Relaxed structures: amorphous SiO2/HfO2 with an oxide layer of 50% B and 50% Ta

Each slab has the added oxide between SiO2 below and HfO2 above. Learned potentials melted, quenched and relaxed it. DFT then relaxed only its middle, for up to 12 steps.

A slab (B4Hf24O112Si24Ta4), relaxed in r2SCAN:
168
Lattice="10.5 0 0 0 10.5 0 0 0 29" pbc="T T F"
O 3.003 5.303 5.127
O 2.218 7.992 5.16
O 0.328 6.162 5.36
O 0.389 10.054 5.397
O 3.007 0.001 5.689
O 3.948 2.685 5.68
Si 1.937 6.441 5.665
O 8.006 0.011 5.818
O 5.602 4.932 5.907
O 9.13 8.247 5.886
Si 1.809 9.397 5.922
Si 4.059 4.326 5.973
O 8.254 5.712 6.124
Si 9.542 6.713 6.238
Si 9.46 9.825 6.181
Si 3.913 1.186 6.399
O 5.473 0.71 6.555
Si 6.841 5.403 6.904
Si 6.946 0.243 7.061
O 2.064 6.485 7.29
O 3.537 4.511 7.453
O 1.465 8.93 7.485
O 6.519 6.773 7.727
O 9.767 10.467 7.671
O 3.166 1.264 7.845
O 10.076 6.903 7.764
O 6.835 9.361 7.931
O 7.665 1.368 8.012
O 7.048 4.171 7.959
Si 1.074 7.456 8.125
Si 9.141 1.09 8.687
Si 6.793 7.977 8.786
O 10.055 2.446 8.922
Si 3.706 4.234 9.013
O 5.016 3.32 9.272
Si 2.834 1.408 9.402
Si 6.517 3.917 9.477
O 2.582 3.141 9.553
O 1.251 7.267 9.699
O 5.448 7.804 9.737
O 0.63 4.642 9.751
O 3.774 5.62 9.832
O 8.032 7.885 9.786
O 1.338 1.248 9.889
Si 0.737 2.95 9.954
O 9.036 0.337 10.098
O 6.332 5.357 10.204
O 3.902 0.672 10.366
Si 5.085 6.385 10.448
O 7.302 2.936 10.501
Si 0.644 6.023 10.59
O 9.696 6.489 11.121
Si 8.541 7.58 11.303
O 0.531 2.978 11.574
Si 9.091 0.099 11.682
Si 6.906 2.262 11.947
O 1.552 5.986 11.933
Si 4.047 1.034 11.972
O 5.304 2.05 11.995
O 4.887 6.607 12.031
O 8.963 9.005 11.957
O 7.761 0.904 12.215
O 7.473 6.868 12.287
O 10.441 0.619 12.416
O 2.612 1.616 12.37
Si 1.024 1.827 12.605
Si 6.076 6.938 13.092
O 4.378 10.408 13.079
O 7.214 3.232 13.204
O 1.366 8.36 13.295
Si 1.372 6.714 13.35
O 5.977 8.438 13.663
O 9.392 3.012 14.022
O 10.477 6.3 14.125
O 1.081 2.349 14.168
B 8.056 2.934 14.228
O 2.67 6.29 14.251
O 5.932 5.973 14.393
B 1.332 8.96 14.539
Ta 5.135 9.779 14.713
B 10.396 2.544 14.836
O 1.238 10.276 14.754
O 6.468 0.394 15.309
O 7.622 2.538 15.467
O 1.43 8.116 15.652
O 5.228 2.345 15.82
O 7.905 6.969 15.839
Ta 9.743 6.246 15.914
O 3.712 10.184 15.897
B 6.492 1.714 15.988
O 10.327 2.18 16.138
Ta 2.513 6.555 16.141
O 5.149 8.15 16.135
O 9.08 4.604 16.155
Ta 6.17 6.41 16.255
Hf 1.447 0.704 16.508
O 1.148 5.459 16.497
O 4.128 5.475 16.466
Hf 4.207 3.464 16.963
O 6.467 4.683 17.192
O 2.586 2.367 17.265
O 6.932 1.661 17.401
Hf 8.513 3.115 17.442
O 9.947 7.137 17.544
O 0.066 10.251 17.467
O 2.924 7.601 17.774
Hf 4.234 9.283 17.798
O 2.722 0.045 18.209
O 6.204 6.955 18.236
O 6.048 9.863 18.543
O 9.633 1.926 18.636
O 4.756 3.114 18.81
O 9.552 4.613 18.798
Hf 6.214 4.961 19.278
Hf 9.889 10.227 19.28
Hf 6.369 1.435 19.384
Hf 2.785 1.747 19.446
O 7.371 3.258 19.354
Hf 9.713 6.801 19.452
O 8.499 8.56 19.489
O 1.65 3.366 19.661
Hf 2.39 7.622 19.742
Hf 6.479 8.223 19.735
O 4.294 8.488 19.737
O 0.671 8.586 19.662
Hf 10.29 3.209 19.958
O 8.017 0.551 20.131
O 0.987 0.801 20.131
O 4.53 0.895 20.135
O 4.63 5.736 20.122
O 1.074 6.079 20.086
O 7.808 6.071 20.1
O 2.784 1.993 21.736
O 6.281 1.994 21.733
O 9.782 1.995 21.733
O 2.785 7.241 21.72
O 6.288 7.244 21.719
O 9.791 7.241 21.717
O 2.788 4.712 21.919
O 6.286 4.715 21.912
O 9.786 4.714 21.917
O 2.786 9.966 21.924
O 6.285 9.968 21.928
O 9.787 9.968 21.921
Hf 1.036 0.582 22.215
Hf 4.535 0.583 22.22
Hf 8.037 0.583 22.217
Hf 1.038 5.829 22.2
Hf 4.537 5.83 22.198
Hf 8.037 5.832 22.198
Hf 2.787 3.246 23.318
Hf 6.285 3.25 23.313
Hf 9.784 3.248 23.316
Hf 2.786 8.49 23.308
Hf 6.287 8.492 23.309
Hf 9.788 8.491 23.305
O 1.032 1.948 23.69
O 4.537 1.951 23.693
O 8.034 1.953 23.689
O 1.036 4.391 23.733
O 4.537 4.396 23.734
O 8.033 4.397 23.732
O 1.036 7.193 23.676
O 4.54 7.198 23.671
O 8.039 7.199 23.671
O 1.036 9.635 23.737
O 4.533 9.639 23.743
O 8.039 9.639 23.738

A slab (B4Hf24O112Si24Ta4), relaxed in r2SCAN:
168
Lattice="10.5 0 0 0 10.5 0 0 0 29" pbc="T T F"
O 5.545 3.432 5.227
O 0.218 3.483 5.222
O 7.656 1.917 5.295
O 2.867 2.865 5.26
O 0.972 0.906 5.358
O 0.403 8.743 5.415
O 8.999 10.304 5.415
O 10.279 6.094 5.532
O 8.203 4.44 5.631
Si 1.363 2.436 5.749
Si 7.058 3.302 5.843
O 2.228 7.192 5.945
Si 0.024 10.211 5.937
Si 9.795 4.607 5.982
Si 4.264 2.882 6.106
Si 7.805 0.562 6.16
Si 0.621 7.326 6.155
O 6.435 10.212 6.156
O 4.045 9.175 6.405
O 4.459 1.349 6.635
Si 5.028 10.358 6.938
Si 3.308 7.849 6.954
O 4.31 6.599 7.244
O 1.403 2.57 7.37
O 6.815 3.069 7.414
O 4.238 3.925 7.363
O 10.083 4.404 7.594
O 0.079 10.281 7.574
O 8.265 0.832 7.705
O 0.199 7.421 7.74
O 2.075 5.135 7.775
Si 3.682 5.298 7.997
Si 1.043 3.939 8.17
O 2.537 8.238 8.342
O 5.268 10.115 8.517
Si 9.358 0.05 8.626
Si 6.478 3.218 8.951
Si 1.135 7.776 9.015
O 8.653 9.14 9.046
O 6.535 4.796 9.302
O 5.07 2.546 9.423
O 3.925 5.597 9.575
O 1.215 3.587 9.714
O 9.845 0.895 9.921
O 7.595 2.498 9.877
O 1.239 6.482 10.002
O 0.651 8.921 10.069
Si 5.19 9.649 10.062
O 7.798 6.852 10.154
O 4.465 8.208 10.178
Si 7.974 8.456 10.348
Si 6.986 5.546 10.667
Si 4.336 6.688 10.726
O 6.663 9.347 10.665
O 4.487 0.386 10.867
Si 4.651 2.015 10.901
Si 1.729 3.369 11.229
O 3.261 2.771 11.334
O 5.682 6.136 11.423
Si 10.073 1.202 11.509
Si 7.491 2.768 11.481
O 7.691 4.408 11.628
Si 1.625 6.371 11.584
O 8.965 8.561 11.607
Si 0.05 8.837 11.598
O 0.717 2.283 11.838
O 3.175 6.733 11.837
O 5.932 2.381 11.884
O 1.499 4.8 11.993
O 8.666 1.827 12.112
O 0.132 10.337 12.22
O 0.769 7.562 12.329
O 4.452 0.604 14.326
O 5.994 8.177 14.279
B 4.538 1.856 14.509
O 7.335 2.616 14.553
O 4.722 3.044 14.826
O 0.723 6.064 14.772
O 1.039 3.724 14.851
O 7.377 0.341 15.004
B 8.022 1.52 15.066
B 1.545 4.955 15.07
O 5.826 5.396 15.096
O 1.691 8.958 15.25
O 1.754 0.835 15.35
Hf 5.73 9.874 15.421
O 2.735 5.187 15.703
O 9.164 1.711 15.804
Ta 6.577 3.811 15.807
Ta 5.806 7.147 15.818
O 4.258 8.332 15.936
B 1.914 10.14 15.94
O 8.19 4.698 16.027
Ta 0.699 7.52 15.957
Hf 0.685 2.277 16.118
O 9.679 8.542 16.096
O 6.909 8.54 16.517
O 5.152 3.797 17.319
O 2.293 10.029 17.28
O 2.094 3.173 17.404
O 1.992 7.205 17.373
O 7.379 2.843 17.493
Hf 3.382 4.81 17.536
O 5.138 10.172 17.476
O 0.049 0.656 17.566
O 7.391 6.519 17.588
O 4.71 6.647 17.631
O 10.066 6.554 17.583
O 10.018 3.247 17.749
Hf 8.546 8.279 17.805
Hf 3.632 8.601 17.914
O 8.012 10.296 17.899
Hf 8.749 4.941 17.977
Ta 8.801 1.504 18.089
O 2.069 5.114 19.094
Hf 5.976 3.133 19.192
Hf 1.027 3.28 19.238
Hf 6.078 6.576 19.231
Hf 0.898 6.88 19.213
Hf 6.224 10.28 19.209
Hf 1.079 10.429 19.188
O 7.298 4.824 19.375
O 7.198 8.372 19.37
O 9.992 8.506 19.409
O 2.1 8.596 19.424
O 7.401 1.534 19.511
O 4.894 1.482 19.635
O 2.014 1.565 19.556
O 4.729 4.912 19.628
O 4.752 8.518 19.604
O 9.935 1.557 19.695
O 10.057 5.042 19.656
O 0.638 3.257 21.3
O 5.887 3.256 21.299
O 0.64 6.758 21.301
O 5.89 6.758 21.301
O 0.639 10.257 21.3
O 5.889 10.257 21.301
O 3.36 3.255 21.495
O 8.611 3.255 21.494
O 3.36 6.753 21.496
O 8.611 6.754 21.496
O 3.361 10.252 21.496
O 8.61 10.254 21.496
Hf 4.474 1.504 21.783
Hf 9.724 1.504 21.783
Hf 4.474 5.004 21.784
Hf 9.726 5.003 21.784
Hf 4.475 8.504 21.785
Hf 9.725 8.505 21.784
Hf 1.889 3.253 22.884
Hf 7.138 3.253 22.884
Hf 1.889 6.752 22.886
Hf 7.139 6.752 22.886
Hf 1.889 10.251 22.886
Hf 7.139 10.252 22.884
O 0.593 1.506 23.257
O 3.034 1.502 23.306
O 5.842 1.508 23.257
O 8.284 1.502 23.307
O 0.592 5.006 23.258
O 3.035 5.003 23.309
O 5.843 5.006 23.256
O 8.285 5.002 23.308
O 0.592 8.508 23.26
O 3.033 8.5 23.308
O 5.842 8.507 23.259
O 8.283 8.502 23.308

A slab (B4Hf24O112Si24Ta4), relaxed in r2SCAN:
168
Lattice="10.5 0 0 0 10.5 0 0 0 29" pbc="T T F"
O 1.528 5.65 5.215
O 10.086 7.745 5.314
O 2.357 2.89 5.416
O 7.409 8.107 5.402
O 4.692 8.739 5.355
O 2.846 0.21 5.463
O 0.362 1.265 5.49
O 3.949 4.829 5.839
O 2.122 8.178 5.834
Si 0.961 7.053 5.896
O 8.904 10.155 5.883
Si 1.901 1.433 5.978
Si 2.369 4.428 5.969
Si 8.849 8.543 6.035
O 8.444 2.309 6.115
O 6.804 4.389 6.128
Si 3.306 9.261 6.062
Si 5.981 8.136 6.166
Si 9.491 1.085 6.335
Si 5.364 5.053 6.609
O 5.612 6.641 6.649
Si 8.04 3.655 6.939
O 9.398 4.539 7.19
O 1.598 4.3 7.425
O 0.579 6.617 7.413
O 6.166 9.104 7.473
O 1.927 1.31 7.611
O 8.875 8.168 7.609
O 3.611 9.394 7.661
O 9.86 1.13 7.922
Si 0.256 5.11 7.928
O 5.057 4.369 8.04
O 7.438 3.297 8.416
Si 4.966 9.235 8.552
Si 0.757 1.27 8.727
Si 6.071 3.781 9.156
Si 8.86 8.204 9.249
O 4.815 7.833 9.36
O 0.081 5.078 9.507
O 7.903 6.931 9.501
O 0.7 2.567 9.653
O 5.272 10.33 9.692
O 0.769 0.039 9.765
O 8.293 9.629 9.848
O 5.342 2.671 10.082
O 6.485 4.888 10.229
O 10.163 7.849 10.198
Si 0.625 3.912 10.49
O 3.004 0.314 10.694
Si 7.338 6.122 10.764
Si 4.818 7.504 10.945
O 2.131 4.233 10.953
O 7.312 1.377 11.081
O 3.739 6.343 11.119
Si 4.443 10.312 11.107
Si 8.179 0.016 11.211
Si 1.532 10.473 11.2
Si 5.922 2.081 11.48
O 6.289 7.12 11.46
O 9.559 0.672 11.719
O 10.097 3.823 11.726
O 8.493 5.59 11.738
Si 0.366 7.734 11.665
Si 2.586 5.502 11.839
O 4.418 8.845 11.763
O 1.385 8.976 11.773
O 1.239 6.403 11.964
O 5.043 0.891 12.125
B 9.172 4.594 12.372
O 7.707 9.525 12.42
O 1.321 0.968 12.489
O 5.917 3.208 12.65
O 9.805 7.815 12.913
Si 10.329 0.956 13.131
O 3.259 4.862 13.16
O 8.924 4.384 13.697
O 5.818 5.921 13.656
Ta 4.973 4.314 13.883
O 10.025 2.286 13.955
Ta 8.591 8.835 13.982
O 9.934 10.226 14.097
B 9.4 3.364 14.5
O 7.63 7.282 14.595
O 7.279 10.176 14.918
O 1.295 5.81 15.002
O 3.816 3.51 15.283
B 6.493 0.553 15.352
O 6.135 4.308 15.515
O 4.231 6.117 15.52
Ta 6.246 6.398 15.565
O 5.663 1.415 15.736
O 9.194 3.455 15.832
Ta 2.708 5.055 16.009
O 9.321 8.506 15.968
Hf 0.401 7.136 16.176
O 1.688 8.566 16.282
O 5.8 8.049 16.37
O 1.665 3.567 16.843
Hf 5.147 3.097 16.996
O 7.246 5.738 17.284
O 3.387 1.946 17.368
O 10.118 5.635 17.406
O 2.064 6.235 17.468
Hf 8.728 4.134 17.585
O 7.229 0.088 17.67
B 2.251 2.685 17.655
O 7.075 2.975 17.705
O 4.042 4.657 17.673
O 0.212 0.045 17.762
Hf 8.973 9.39 17.788
O 3.763 9.844 17.987
Hf 5.686 9.082 18.057
Hf 1.825 9.092 18.155
O 10.426 8.029 18.343
O 7.571 8.203 18.695
O 1.803 2.377 18.933
O 9.161 2.571 18.942
O 5.268 2.261 19.022
O 5.123 7.441 18.994
Hf 3.731 0.986 19.227
Hf 7.187 1.466 19.162
Hf 3.608 6.033 19.17
Hf 0.445 6.236 19.203
Hf 0.138 1.273 19.331
Hf 6.982 6.353 19.263
O 2.166 7.6 19.466
O 8.861 5.347 19.614
O 8.924 0.02 19.696
O 5.542 10.4 19.746
O 1.919 5.003 19.797
O 5.462 5.118 19.798
O 1.893 10.463 19.774
O 0.182 1.089 21.379
O 3.683 1.087 21.381
O 7.186 1.09 21.38
O 0.185 6.337 21.378
O 3.684 6.337 21.376
O 7.184 6.34 21.378
O 0.188 3.811 21.575
O 3.686 3.811 21.576
O 7.186 3.812 21.574
O 0.19 9.062 21.576
O 3.686 9.061 21.576
O 7.186 9.063 21.575
Hf 1.937 4.926 21.863
Hf 5.436 4.926 21.862
Hf 8.937 4.926 21.861
Hf 1.939 10.176 21.866
Hf 5.436 10.176 21.865
Hf 8.938 10.176 21.863
Hf 0.187 2.339 22.964
Hf 3.686 2.341 22.965
Hf 7.187 2.341 22.963
Hf 0.188 7.589 22.963
Hf 3.686 7.588 22.963
Hf 7.185 7.59 22.962
O 1.934 1.048 23.335
O 5.436 1.047 23.335
O 8.937 1.044 23.336
O 1.938 6.297 23.332
O 5.435 6.296 23.333
O 8.935 6.294 23.333
O 1.937 3.489 23.392
O 5.437 3.488 23.39
O 8.937 3.485 23.386
O 1.937 8.738 23.395
O 5.436 8.737 23.391
O 8.937 8.734 23.386

A slab (B4Hf24O112Si24Ta4), relaxed in r2SCAN:
168
Lattice="10.5 0 0 0 10.5 0 0 0 29" pbc="T T F"
O 2.196 9.582 5.122
O 3.457 1.497 5.261
O 4.907 9.695 5.28
O 2.229 6.995 5.407
O 3.56 4.339 5.504
O 10.252 8.343 5.637
Si 3.481 10.419 5.692
Si 1.383 8.343 5.841
O 7.583 8.795 5.892
Si 3.714 2.834 6.191
Si 2.72 5.62 6.171
O 10.402 2.577 6.402
Si 6.082 9.27 6.357
O 9.355 0.16 6.477
O 1.267 4.969 6.492
Si 9.071 9.065 6.548
O 5.261 2.635 6.711
O 6.335 0.138 7.172
Si 0.986 3.529 7.166
O 5.471 8.047 7.221
Si 9.438 1.567 7.258
O 2.467 2.821 7.288
O 3.37 10.364 7.333
O 7.912 2.169 7.411
O 3.667 6.087 7.417
O 1.453 8.596 7.447
Si 6.341 1.71 7.527
O 9.073 8.654 8.137
Si 4.519 7.212 8.23
Si 2.511 9.425 8.351
O 0.241 3.894 8.539
O 10.253 1.353 8.652
O 9.43 6.233 8.877
O 3.45 8.221 8.941
O 5.902 1.907 9.067
O 5.4 6.462 9.285
Si 8.964 7.683 9.434
O 1.849 10.371 9.441
Si 10.445 5.097 9.594
Si 0.621 0.831 9.894
O 7.442 7.777 9.937
O 1.395 5.67 10.086
Si 5.605 1.95 10.631
Si 6.157 7.086 10.56
O 0.965 2.132 10.817
O 9.745 8 10.819
O 4.521 0.744 10.928
O 9.786 4.518 10.958
O 5.06 3.379 11.12
O 10.422 0.06 11.164
O 3.802 5.639 11.176
O 5.34 8.285 11.326
O 6.952 1.659 11.461
Si 2.225 5.584 11.489
O 6.354 5.781 11.462
Si 5.064 4.838 11.801
Ta 4.305 9.696 11.98
Si 0.219 1.385 12.131
O 2.541 9.154 12.24
O 1.838 6.894 12.334
O 2.019 4.268 12.403
Si 9.335 4.743 12.509
Si 9.488 7.904 12.454
O 9.248 1.762 12.638
O 7.902 3.973 12.551
B 1.574 8.196 12.557
Si 7.775 2.362 12.665
O 9.31 6.32 12.789
O 0.366 8.552 13.059
O 8.232 8.613 13.168
O 1.207 1.574 13.354
O 4.955 4.753 13.406
O 4.929 10.211 13.574
O 10.221 4.056 13.733
O 6.315 6.964 14.029
O 7.043 2.102 14.055
Ta 1.875 3.337 14.091
O 3.471 2.397 14.365
Si 5.173 5.93 14.502
O 3.846 6.831 14.693
Ta 7.168 8.496 14.844
O 2.251 4.813 15.194
O 2.855 9.47 15.163
O 7.625 10.318 15.167
Hf 3.954 0.769 15.326
Si 7.155 1.321 15.466
O 7.868 4.769 15.709
O 0.894 2.702 15.805
Hf 9.688 3.962 15.773
O 5.399 8.66 15.903
O 5.539 5.291 15.958
O 5.672 1.296 16.073
O 8.159 7.725 16.132
Ta 3.593 8.121 16.092
O 0.213 5.507 16.164
O 8.243 2.13 16.396
B 6.743 4.851 16.432
B 1.636 5.436 16.366
O 2.096 6.835 16.694
O 2.922 1.01 16.966
O 1.952 4.625 17.588
Hf 1.807 2.488 17.684
O 6.795 4.445 17.767
O 9.934 3.55 17.921
O 2.995 8.807 17.915
O 10.192 9.213 17.978
O 6.957 9.695 17.977
Hf 8.313 8.211 18.153
O 3.709 3.068 18.302
Hf 8.044 2.761 18.353
Hf 1.14 7.709 18.354
O 9.858 6.678 18.535
O 6.163 2.101 18.698
O 1.299 1.034 19.071
B 4.774 2.481 19.113
O 4.576 6.096 19.145
O 7.261 6.923 19.126
O 8.54 1.176 19.421
Hf 3.112 4.839 19.395
Hf 3.114 10.171 19.441
Hf 6.398 0.123 19.543
Hf 10.322 4.946 19.457
O 4.403 1.195 19.649
Hf 6.338 5.356 19.555
O 1.581 6.253 19.632
Hf 10.136 10.445 19.573
O 8.36 4.094 19.941
O 1.366 3.672 19.975
O 1.367 9.06 19.989
O 8.495 9.145 20.034
O 4.872 9.255 19.984
O 4.934 3.639 20.072
O 3.126 4.997 21.65
O 6.628 4.999 21.649
O 10.127 4.998 21.648
O 3.123 10.245 21.63
O 6.626 10.246 21.632
O 10.127 10.246 21.63
O 3.131 2.473 21.839
O 6.63 2.475 21.84
O 10.128 2.475 21.839
O 3.128 7.721 21.833
O 6.628 7.72 21.832
O 10.127 7.72 21.831
Hf 1.38 3.589 22.135
Hf 4.879 3.589 22.136
Hf 8.379 3.591 22.135
Hf 1.378 8.838 22.115
Hf 4.878 8.837 22.115
Hf 8.378 8.836 22.115
Hf 3.129 0.999 23.218
Hf 6.63 1 23.219
Hf 10.129 1 23.218
Hf 3.127 6.257 23.229
Hf 6.627 6.257 23.229
Hf 10.128 6.256 23.228
O 1.376 4.965 23.604
O 4.878 4.965 23.603
O 8.376 4.965 23.604
O 1.377 7.406 23.648
O 8.377 7.406 23.65
O 1.379 10.212 23.583
O 4.877 10.211 23.582
O 8.381 10.209 23.583
O 4.881 2.149 23.657
O 8.379 2.149 23.657
O 1.379 2.15 23.654
O 4.878 7.407 23.65

A slab (B4Hf24O112Si24Ta4), relaxed in r2SCAN:
168
Lattice="10.5 0 0 0 10.5 0 0 0 29" pbc="T T F"
O 2.8 1.732 5.052
O 3.78 4.45 5.146
O 2.109 9.531 5.285
O 5.702 6.305 5.401
O 2.849 6.98 5.478
Si 3.501 2.99 5.835
Si 4.111 5.93 5.796
O 8.087 7.658 5.871
Si 2.239 0.499 5.983
Si 1.842 8.138 6.127
O 0.204 7.961 6.183
O 4.866 2.257 6.325
O 8.111 5.045 6.273
Si 7.133 6.383 6.273
O 0.777 1.049 6.41
O 9.102 10.183 6.388
Si 9.228 8.556 6.64
O 8.94 2.442 6.698
Si 9.775 1.052 6.997
O 2.535 3.349 7.099
O 3.264 0.193 7.264
Si 8.142 3.76 7.299
O 4.159 5.885 7.42
O 6.579 3.515 7.576
O 2.259 8.384 7.695
Si 5.511 2.351 7.799
O 6.653 6.576 7.815
O 4.837 8.443 7.829
O 8.918 8.432 8.231
Si 3.508 9.333 8.158
Si 5.133 6.892 8.264
O 6.283 1.079 8.445
O 9.939 0.973 8.617
Si 2.794 3.078 8.669
O 8.663 4.085 8.809
O 4.367 2.756 8.868
O 1.892 1.793 9.101
O 2.307 4.234 9.656
O 3.612 9.758 9.697
Si 0.498 1.379 9.764
O 4.867 6.552 9.789
Si 8.56 8.708 9.786
Si 6.9 0.937 9.963
O 7.932 10.196 10.001
Si 7.93 3.884 10.266
O 6.392 4.443 10.334
O 7.689 2.273 10.433
O 7.42 7.731 10.426
O 9.888 8.43 10.66
O 0.555 0.163 10.846
O 5.604 0.659 10.9
Si 5.282 5.46 10.918
O 0.071 2.433 10.999
Si 4.454 10.022 11.064
Si 2.361 4.455 11.26
O 8.874 4.665 11.334
O 3.881 4.964 11.522
O 1.048 5.344 11.546
O 5.212 8.688 11.537
Si 6.492 7.752 11.763
Si 0.13 1.176 12.099
O 6.01 6.257 12.107
Si 10.088 5.264 12.248
Si 10.375 8.283 12.2
O 3.404 10.431 12.185
O 2.314 3.228 12.323
O 1.433 8.638 12.477
O 9.843 6.818 12.654
O 9.174 1.06 12.829
O 7.261 8.195 13.097
Si 2.191 9.951 13.143
O 1.199 0.772 13.242
O 9.605 9.275 13.225
B 8.929 10.409 13.53
B 2.868 3.413 13.573
O 10.138 4.471 13.664
O 3.769 2.415 13.957
O 7.993 3.695 14.406
O 2.614 4.458 14.392
O 8.014 10.3 14.532
B 9.149 4.378 14.608
O 2.728 9.611 14.599
Ta 7.525 7.98 14.959
O 6.772 6.351 15.318
O 4.05 7.22 15.343
Ta 4.383 2.383 15.716
O 4.917 4.293 15.671
O 4.933 0.529 15.758
O 9.18 5.049 15.841
O 9.152 7.744 15.835
Hf 3.255 5.634 15.934
O 6.285 9.004 15.912
Hf 6.967 4.431 15.956
Hf 3.997 9.133 16.049
Hf 7.053 0.527 16.144
O 1.445 6.598 16.164
O 6.341 2.434 16.325
O 8.862 1.419 16.593
O 2.897 2.366 16.779
Ta 10.301 6.478 16.919
O 2.795 9.858 17.503
O 4.579 8.173 17.823
O 0.249 4.945 17.938
O 6.991 4.934 17.931
O 3.996 5.388 17.938
O 7.438 10.415 18.019
O 0.321 10.35 18.101
Ta 9.234 1.005 18.348
Hf 2.053 1.16 18.303
O 10.29 7.601 18.425
Hf 5.74 6.711 18.575
O 7.48 7.627 18.556
O 0.209 2.24 18.69
O 4.126 0.876 18.802
O 8.205 2.286 19.316
O 2.409 2.88 19.422
Hf 3.766 9.206 19.449
B 5.144 1.378 19.519
O 5.423 2.716 19.624
Hf 0.516 4.052 19.629
Hf 3.775 4.262 19.634
Hf 0.57 8.994 19.631
Hf 7.357 3.979 19.692
O 2.267 8.024 19.718
Hf 7.218 9.215 19.659
O 9.104 10.151 20.038
O 2.037 0.055 20.096
O 9.113 4.888 20.148
O 5.631 5.309 20.143
O 5.487 8.116 20.072
O 5.82 0.314 20.16
O 2.096 5.248 20.192
O 0.364 4.059 21.799
O 3.865 4.058 21.795
O 7.365 4.057 21.797
O 0.363 9.309 21.795
O 3.865 9.307 21.796
O 7.364 9.308 21.797
O 0.364 1.336 21.993
O 3.865 1.334 21.991
O 7.365 1.335 21.993
O 0.366 6.587 21.989
O 3.865 6.585 21.993
O 7.366 6.584 21.993
Hf 2.114 0.223 22.278
Hf 5.615 0.222 22.28
Hf 9.114 0.223 22.28
Hf 2.114 5.473 22.281
Hf 5.615 5.473 22.281
Hf 9.115 5.472 22.28
Hf 0.365 2.808 23.381
Hf 3.865 2.808 23.379
Hf 7.365 2.81 23.381
Hf 0.365 8.057 23.379
Hf 3.865 8.058 23.38
Hf 7.366 8.057 23.38
O 2.114 1.662 23.803
O 5.615 1.662 23.805
O 9.115 1.664 23.805
O 2.118 4.103 23.753
O 5.611 4.103 23.754
O 9.111 4.104 23.755
O 2.114 6.912 23.805
O 5.616 6.912 23.805
O 9.117 6.912 23.805
O 2.113 9.353 23.751
O 5.614 9.352 23.753
O 9.113 9.353 23.753
